Relaxed structures from a DFT study of Ge on Cu's site at the coherent twin boundary on (111) in Cu (Fm-3m)

They can include metastable forms and reference structures, such as a clean host or a free molecule. Learned potentials proposed many of the starting structures, and made any amorphous part.

A guest at one site (Cu191Ge), relaxed in r2SCAN:
192
Lattice="7.5852 -4.3793 0 0 8.7586 0 0 0 33.0426" pbc="T T T"
Cu 5.049 -2.915 2.078
Cu 1.275 -0.736 2.087
Cu 3.795 -0.73 2.068
Cu 6.32 -0.728 2.068
Cu 0 1.472 2.087
Cu 2.536 1.464 2.078
Cu 5.055 1.458 2.068
Cu 3.79 3.649 2.068
Cu 6.31 3.643 2.087
Cu 1.265 3.652 2.068
Cu 0 5.83 2.078
Cu 2.53 5.837 2.068
Cu 6.321 -3.65 4.143
Cu 2.531 -1.462 4.137
Cu 5.059 -1.459 4.135
Cu 1.264 0.73 4.143
Cu 3.792 0.727 4.135
Cu 6.319 0.731 4.135
Cu 0 2.923 4.137
Cu 2.526 2.921 4.135
Cu 5.054 2.918 4.137
Cu 1.266 5.111 4.135
Cu 3.793 5.107 4.135
Cu 0 7.299 4.143
Cu 3.794 -2.191 6.196
Cu 6.322 -2.189 6.2
Cu 0 0 6.207
Cu 2.528 -0.001 6.2
Cu 5.057 0 6.197
Cu 1.263 2.19 6.2
Cu 3.791 2.189 6.196
Cu 6.32 2.19 6.2
Cu 0 4.381 6.196
Cu 2.528 4.379 6.197
Cu 5.057 4.378 6.2
Cu 1.265 6.569 6.2
Cu 5.057 -2.92 8.266
Cu 1.265 -0.73 8.268
Cu 3.794 -0.731 8.264
Cu 6.321 -0.729 8.264
Cu 0 1.461 8.268
Cu 2.528 1.46 8.266
Cu 5.055 1.459 8.264
Cu 3.792 3.648 8.264
Cu 6.32 3.649 8.268
Cu 1.264 3.651 8.264
Cu 0 5.839 8.266
Cu 2.53 5.839 8.264
Cu 3.793 -2.19 10.332
Cu 6.321 -2.189 10.332
Cu 0 0 10.333
Cu 2.529 0 10.332
Cu 5.057 0 10.332
Cu 1.265 2.19 10.332
Cu 3.793 2.19 10.332
Cu 6.321 2.189 10.332
Cu 0 4.379 10.332
Cu 2.528 4.379 10.332
Cu 5.056 4.379 10.332
Cu 1.265 6.568 10.332
Cu 6.321 -3.649 12.392
Cu 2.529 -1.46 12.392
Cu 5.056 -1.46 12.393
Cu 1.264 0.73 12.392
Cu 3.793 0.73 12.393
Cu 6.321 0.729 12.393
Cu 0 2.92 12.392
Cu 2.529 2.92 12.393
Cu 5.057 2.919 12.392
Cu 1.264 5.109 12.393
Cu 3.792 5.109 12.393
Cu 0 7.299 12.392
Cu 5.056 -2.919 14.454
Cu 1.264 -0.73 14.454
Cu 3.792 -0.73 14.455
Cu 6.321 -0.73 14.455
Cu 0 1.46 14.454
Cu 2.529 1.46 14.454
Cu 5.057 1.46 14.455
Cu 1.264 3.649 14.455
Cu 3.793 3.649 14.455
Cu 6.321 3.649 14.454
Cu 0 5.839 14.454
Cu 2.528 5.839 14.455
Cu 3.793 -2.19 16.516
Cu 6.321 -2.19 16.516
Cu 0 0 16.516
Cu 2.528 0 16.516
Cu 5.057 0 16.516
Cu 1.264 2.189 16.516
Cu 3.793 2.19 16.516
Cu 6.321 2.19 16.516
Cu 0 4.379 16.516
Cu 2.528 4.379 16.516
Cu 5.057 4.379 16.516
Cu 1.264 6.569 16.516
Cu 6.321 -3.649 18.578
Cu 2.529 -1.46 18.577
Cu 5.057 -1.46 18.577
Cu 1.264 0.73 18.578
Cu 3.792 0.73 18.577
Cu 6.321 0.73 18.577
Cu 0 2.92 18.577
Cu 2.528 2.919 18.577
Cu 5.056 2.919 18.577
Cu 1.264 5.109 18.577
Cu 3.793 5.109 18.577
Cu 0 7.299 18.578
Cu 5.057 -2.919 20.639
Cu 1.264 -0.73 20.639
Cu 3.793 -0.73 20.638
Cu 6.321 -0.729 20.638
Cu 0 1.46 20.639
Cu 2.529 1.46 20.639
Cu 5.056 1.46 20.638
Cu 1.264 3.65 20.638
Cu 3.792 3.649 20.638
Cu 6.321 3.649 20.639
Cu 0 5.839 20.639
Cu 2.529 5.839 20.638
Cu 3.793 -2.19 22.699
Cu 6.321 -2.189 22.699
Cu 0 0 22.699
Cu 2.529 0 22.699
Cu 5.057 0 22.7
Cu 1.265 2.19 22.699
Cu 3.793 2.19 22.699
Cu 6.321 2.189 22.699
Cu 0 4.379 22.699
Cu 2.528 4.379 22.7
Cu 5.056 4.379 22.699
Cu 1.265 6.568 22.699
Cu 6.32 -3.649 24.764
Cu 2.528 -1.46 24.766
Cu 5.055 -1.459 24.767
Cu 1.265 0.73 24.764
Cu 3.794 0.731 24.767
Cu 6.321 0.729 24.767
Cu 0 2.919 24.766
Cu 2.53 2.92 24.767
Cu 5.057 2.92 24.766
Cu 1.264 5.108 24.767
Cu 3.792 5.11 24.767
Cu 0 7.298 24.764
Cu 3.791 -2.189 26.835
Cu 6.32 -2.19 26.831
Cu 0 0 26.824
Cu 2.528 0.001 26.831
Cu 5.057 0 26.834
Cu 1.265 2.189 26.831
Cu 3.794 2.191 26.835
Cu 6.322 2.189 26.831
Cu 0 4.377 26.835
Cu 2.528 4.379 26.834
Cu 5.057 4.38 26.831
Cu 1.263 6.568 26.831
Cu 5.054 -2.918 28.894
Cu 1.264 -0.73 28.888
Cu 3.792 -0.727 28.896
Cu 6.319 -0.731 28.896
Cu 0 1.459 28.888
Cu 2.531 1.462 28.894
Cu 5.059 1.459 28.896
Cu 1.266 3.648 28.896
Cu 6.321 3.65 28.888
Cu 3.793 3.652 28.896
Cu 0 5.836 28.894
Cu 2.526 5.838 28.896
Cu 6.31 -3.643 30.945
Cu 1.275 0.736 30.945
Cu 0 7.286 30.945
Cu 2.536 -1.464 30.954
Cu 5.055 -1.458 30.964
Cu 3.795 0.73 30.964
Cu 6.32 0.728 30.964
Cu 0 2.929 30.954
Cu 2.53 2.921 30.964
Cu 5.049 2.915 30.954
Cu 1.265 5.107 30.964
Cu 3.79 5.11 30.964
Cu 3.793 -2.19 33.037
Cu 6.311 -2.173 33.037
Ge 0 0 33.037
Cu 2.548 0 33.037
Cu 5.057 0 33.037
Cu 1.274 2.206 33.037
Cu 3.793 2.19 33.037
Cu 6.311 2.173 33.037
Cu 0 4.379 33.037
Cu 2.528 4.379 33.037
Cu 5.037 4.379 33.037
Cu 1.274 6.552 33.037
